Relaxed surfaces of AcSCl (Pnma)

Miller indices refer to the conventional cell with roughly a = 7.8 Å, b = 4.7 Å, c = 8.9 Å. A slab's termination, or an adsorbate's site, needn't be the most stable one. Unless it was free, the lattice is the bulk crystal's, which may come from another functional.

A (001) slab (8 Ac, 8 Cl and 8 S atoms), relaxed in r2SCAN:
24
Lattice="4.7628 0 0 0 7.7635 0 0 0 32.0549" pbc="T T F"
Cl 3.572 4.331 7.693
S 1.191 1.171 8.423
Ac 1.191 6.082 8.666
Ac 3.572 1.922 9.965
S 3.572 6.752 10.188
Cl 1.191 4.016 10.766
Cl 1.191 7.628 12.478
S 3.572 2.583 12.924
Ac 3.572 5.587 12.976
Ac 1.191 1.947 14.63
S 1.191 4.886 14.579
Cl 3.572 7.542 15.274
Cl 3.572 3.66 16.781
Ac 1.191 5.828 17.425
S 1.191 1.004 17.476
Ac 3.572 1.705 19.079
S 3.572 6.465 19.131
Cl 1.191 3.746 19.577
Cl 1.191 0.134 21.289
S 3.572 2.87 21.867
Ac 3.572 5.803 22.09
Ac 1.191 2.2 23.389
S 1.191 5.053 23.632
Cl 3.572 0.449 24.362

A (100) slab (8 Ac, 8 Cl and 8 S atoms), relaxed in r2SCAN:
24
Lattice="4.7628 0 0 0 8.9058 0 0 0 31.0558" pbc="T T F"
Cl 1.191 1.782 8.215
S 1.191 5.281 8.807
Ac 3.572 3.548 9.451
Ac 1.191 8.007 9.94
S 3.572 0.649 10.468
Cl 3.572 5.809 11.506
Cl 1.191 2.951 11.781
S 1.191 8.14 12.843
Ac 3.572 0.892 13.435
Ac 1.191 5.299 13.723
S 3.572 3.71 14.383
Cl 3.572 7.483 15.432
Cl 1.191 1.423 15.624
S 1.191 5.196 16.673
Ac 3.572 3.607 17.333
Ac 1.191 8.014 17.621
S 3.572 0.766 18.213
Cl 3.572 5.955 19.275
Cl 1.191 3.097 19.55
S 1.191 8.257 20.588
Ac 3.572 0.899 21.116
Ac 1.191 5.357 21.605
S 3.572 3.624 22.249
Cl 3.572 7.124 22.841

A (201) slab (12 Ac, 12 Cl and 12 S atoms), relaxed in r2SCAN with the first 12 atoms held:
36
Lattice="4.7628 0 0 0 19.4299 0 0 0 25.6317" pbc="T T F"
Ac 1.191 8.174 11.548
S 3.572 9.908 11.458
Cl 1.191 12.524 11.74
S 1.191 5.208 11.819
Cl 1.191 1.382 12.362
Ac 1.191 15.469 12.603
Ac 3.572 3.961 13.028
Cl 3.572 18.048 13.27
S 3.572 14.222 13.813
Cl 3.572 6.906 13.892
Ac 3.572 11.256 14.083
S 1.191 9.522 14.173
S 3.572 17.591 7.733
S 1.191 13.13 8.009
Ac 1.191 16.081 8.2
Cl 3.572 5.78 8.422
Cl 1.191 1.108 8.473
Cl 1.191 9.706 8.947
Ac 1.191 3.972 9.167
Ac 3.572 11.96 9.308
S 3.572 2.866 10.333
Cl 3.572 14.837 10.318
Ac 3.572 19.314 10.279
S 1.191 17.589 10.631
S 3.572 1.841 15.001
Cl 1.191 4.593 15.313
S 1.191 16.564 15.298
Ac 1.191 0.116 15.353
Ac 1.191 7.47 16.324
Ac 3.572 15.458 16.464
Cl 3.572 9.724 16.685
Cl 1.191 13.65 17.21
Cl 3.572 18.322 17.159
Ac 3.572 3.349 17.432
S 3.572 6.3 17.623
S 1.191 1.839 17.899

A (011) slab (12 Ac, 12 Cl and 12 S atoms), relaxed in r2SCAN with the first 16 atoms held:
36
Lattice="7.7635 0 0 0 10.0994 0 0 0 27.6657" pbc="T T F"
Cl 7.628 1.839 11.366
Cl 4.017 6.888 11.366
Cl 3.746 3.211 12.1
Cl 0.136 8.261 12.1
S 5.049 0.073 13.122
S 6.596 5.123 13.122
Ac 2.104 0.238 13.21
Ac 1.778 5.287 13.21
Ac 5.986 2.566 14.455
S 1.167 2.731 14.544
Ac 5.659 7.616 14.455
S 2.715 7.78 14.544
Cl 4.017 4.642 15.566
Cl 7.628 9.692 15.566
Cl 3.746 0.965 16.3
Cl 0.136 6.015 16.3
Cl 0.531 0.395 8.01
Cl 3.351 5.445 8.01
S 5.084 2.385 8.804
S 6.562 7.435 8.804
Ac 2.272 2.507 9.216
Ac 1.61 7.557 9.216
Ac 5.849 4.913 10.17
Ac 5.796 9.963 10.17
S 1.015 4.939 10.362
S 2.867 9.988 10.362
S 6.749 2.915 17.304
S 4.896 7.964 17.304
Ac 1.915 2.94 17.496
Ac 1.967 7.989 17.496
Ac 6.154 0.296 18.45
Ac 5.491 5.346 18.45
S 1.202 0.418 18.861
S 2.68 5.468 18.861
Cl 4.412 2.408 19.656
Cl 7.233 7.458 19.656

A (001) slab (12 Ac, 12 Cl and 12 S atoms), relaxed in r2SCAN with the first 14 atoms held:
36
Lattice="4.7628 0 0 0 7.7635 0 0 0 40.9607" pbc="T T F"
Cl 3.572 7.628 15.249
Cl 3.572 3.746 16.806
Ac 1.191 5.986 17.348
S 1.191 1.167 17.535
S 3.572 6.596 18.973
Ac 3.572 1.778 19.16
Cl 1.191 4.017 19.702
Cl 1.191 0.136 21.259
Ac 3.572 5.659 21.8
S 3.572 2.715 21.987
S 1.191 5.049 23.426
Ac 1.191 2.104 23.613
Cl 3.572 7.628 24.155
Cl 3.572 3.746 25.712
Cl 3.572 4.388 7.693
S 1.191 1.243 8.43
Ac 1.191 6.155 8.647
Ac 3.572 1.993 9.975
S 3.572 6.824 10.166
Cl 1.191 4.1 10.757
Cl 1.191 7.751 12.465
S 3.572 2.684 12.936
Ac 3.572 5.68 12.948
S 1.191 4.988 14.543
Ac 1.191 2.065 14.655
Ac 1.191 5.947 26.306
S 1.191 1.107 26.418
Ac 3.572 1.798 28.013
S 3.572 6.565 28.025
Cl 1.191 3.869 28.495
Cl 1.191 0.218 30.203
S 3.572 2.942 30.795
Ac 3.572 5.875 30.985
Ac 1.191 2.273 32.313
S 1.191 5.125 32.53
Cl 3.572 0.506 33.267
